Relaxed point defects in LaO2 (C2/m)

Each is one defect in a periodic cell, named by the atoms that it adds and removes. Nearby atoms may have rearranged, and its site needn't be the most stable one. Unless it was free, the lattice is the bulk crystal's, which may come from another functional.

As in place of one La atom (AsLa17O36, charge +1, atomic moments summing to 0.8 μB), loosely relaxed in r2SCAN:
54
Lattice="5.8916 4.1246 6.6303 4.329 -6.1869 -6.6138 4.329 6.1869 -6.6138" pbc="T T T"
O 7.54 -1.943 -9.306
O 7.544 1.952 -9.303
La 6.658 4.038 -8.265
La 6.563 0.006 -8.079
La 10.001 2.033 -8.148
O 8.904 0.017 -7.458
O 12.356 2.176 -7.463
O 5.497 -2.095 -7.443
O 5.514 2.098 -7.42
O 8.887 4.122 -7.442
O 10.014 2.081 -5.678
O 13.899 4.14 -5.666
O 6.363 4.487 -5.719
As 5.535 6.188 -5.73
O 6.505 -0.007 -5.645
La 5.418 -2.075 -5.058
La 8.877 0.011 -5.09
La 12.344 2.056 -5.063
La 5.417 2.06 -5.042
La 8.899 4.18 -5.036
O 7.824 -2.147 -3.859
O 4.416 -0.014 -3.815
O 7.812 2.136 -3.839
O 11.304 4.135 -3.824
O 7.941 6.19 -3.691
O 4.136 -3.443 -3.506
O 4.135 3.462 -3.517
O 6.734 -2.062 -2.839
O 3.295 -0.008 -2.832
O 10.156 -0.004 -2.836
O 6.721 2.03 -2.822
O 10.191 4.119 -2.825
O 6.8 6.238 -2.738
La 2.33 2.145 -1.661
La 9.049 -2.068 -1.64
La 5.666 4.176 -1.565
La 5.658 -0.014 -1.517
La 9.066 2.046 -1.545
La 9.07 6.206 -1.518
O 7.992 4.101 -0.953
O 8.015 -0.095 -0.878
O 1.213 -0.002 -0.915
O 4.557 2.04 -0.859
O 9.009 2.056 0.838
O 5.711 -0.006 0.932
O 2.035 1.711 0.88
O 5.626 4.106 0.905
O 8.99 6.175 0.879
La 4.553 1.985 1.529
La 7.937 4.108 1.477
La 8.055 0.009 1.551
O 6.958 2.028 2.775
O 6.947 6.195 2.788
O 5.853 2.08 3.777

As in place of one La atom (AsLa35O72), loosely relaxed in r2SCAN:
108
Lattice="0 -12.3738 0 -9.2985 -6.1869 -6.6358 1.8443 0 -13.2386" pbc="T T T"
As -6.384 -6.002 -18.83
La -6.353 -14.417 -18.32
La -6.284 -10.31 -18.34
O -3.958 -14.512 -17.09
O -7.358 -12.385 -17.051
O -3.911 -10.36 -17.019
O -7.448 -8.493 -16.968
O -3.855 -6.186 -16.97
O -7.472 -16.227 -16.931
O -5.07 -14.429 -16.097
O -5.06 -10.323 -16.064
O -4.964 -6.162 -15.98
La -6.101 -8.208 -14.852
La -6.115 -16.53 -14.828
La -2.709 -14.431 -14.76
La -6.121 -12.361 -14.777
La -2.718 -10.307 -14.766
La -2.721 -6.179 -14.774
O -7.187 -14.425 -14.176
O -3.779 -12.383 -14.155
O -7.192 -10.306 -14.171
O -7.207 -6.194 -14.161
O -0.366 -6.181 -14.169
O -0.378 -10.337 -14.14
O -3.772 -8.265 -14.15
O -3.778 -4.079 -14.15
O -0.344 -1.97 -14.096
O 0.656 -8.217 -12.353
O 0.638 -4.103 -12.361
O -6.132 -16.498 -12.34
O -2.679 -14.429 -12.313
O -6.109 -12.372 -12.333
O 1.065 -12.163 -12.331
O -2.706 -10.306 -12.306
O -6.128 -8.255 -12.347
O -2.74 -6.176 -12.307
La -7.202 -14.431 -11.763
La -3.781 -12.368 -11.71
La -7.2 -10.315 -11.741
La -0.368 -10.254 -11.668
La -3.814 -8.248 -11.716
La -7.195 -6.2 -11.74
La -0.418 -6.158 -11.718
La -3.809 -4.113 -11.726
La -0.333 -2.066 -11.666
O -1.383 -12.372 -10.455
O -8.256 -16.497 -10.436
O -4.844 -14.438 -10.414
O -8.26 -12.386 -10.436
O -4.838 -10.315 -10.413
O -8.263 -8.259 -10.434
O -1.429 -8.224 -10.435
O -4.884 -6.178 -10.394
O -1.439 -4.1 -10.422
O -5.995 -14.452 -9.464
O -2.527 -12.386 -9.49
O -5.982 -10.347 -9.456
O -2.565 -8.253 -9.465
O -2.58 -4.111 -9.456
O -6.021 -6.188 -9.421
O 0.807 -6.187 -9.445
O 0.75 -2.077 -9.36
O 0.722 -10.288 -9.338
La -7.047 -16.471 -8.235
La -7.049 -12.39 -8.175
La -3.61 -10.328 -8.152
La -6.988 -8.347 -8.161
La -3.629 -6.184 -8.155
La -3.631 -14.453 -8.13
La -0.233 -12.377 -8.137
La -0.222 -8.244 -8.148
La -0.22 -4.12 -8.142
O -8.101 -14.461 -7.55
O -8.16 -10.37 -7.601
O -4.647 -8.251 -7.587
O -4.705 -12.4 -7.548
O -1.327 -10.314 -7.511
O -1.32 -6.183 -7.533
O -4.807 -4.12 -7.487
O -1.335 -2.067 -7.503
O -8.091 -6.239 -7.416
O -6.916 -8.518 -5.855
O -7.44 -16.703 -5.748
O -3.68 -14.488 -5.687
O -7.069 -12.4 -5.713
O -0.242 -12.382 -5.69
O -3.66 -10.329 -5.704
O -0.237 -8.249 -5.706
O -3.654 -6.173 -5.714
O -0.234 -4.13 -5.698
La -4.738 -12.394 -5.101
La -1.339 -10.312 -5.11
La -4.771 -8.252 -5.085
La -1.321 -6.19 -5.096
La -4.749 -4.201 -5.053
La -1.337 -2.08 -5.092
O -2.368 -12.385 -3.814
O -2.355 -8.26 -3.797
O -2.389 -4.135 -3.81
O -3.492 -12.387 -2.829
O -0.082 -10.353 -2.818
O -3.486 -8.271 -2.821
O -0.106 -6.212 -2.837
O -3.503 -4.084 -2.816
O -0.084 -2.024 -2.809
La -1.183 -12.355 -1.596
La -1.156 -8.24 -1.541
La -1.148 -4.123 -1.547
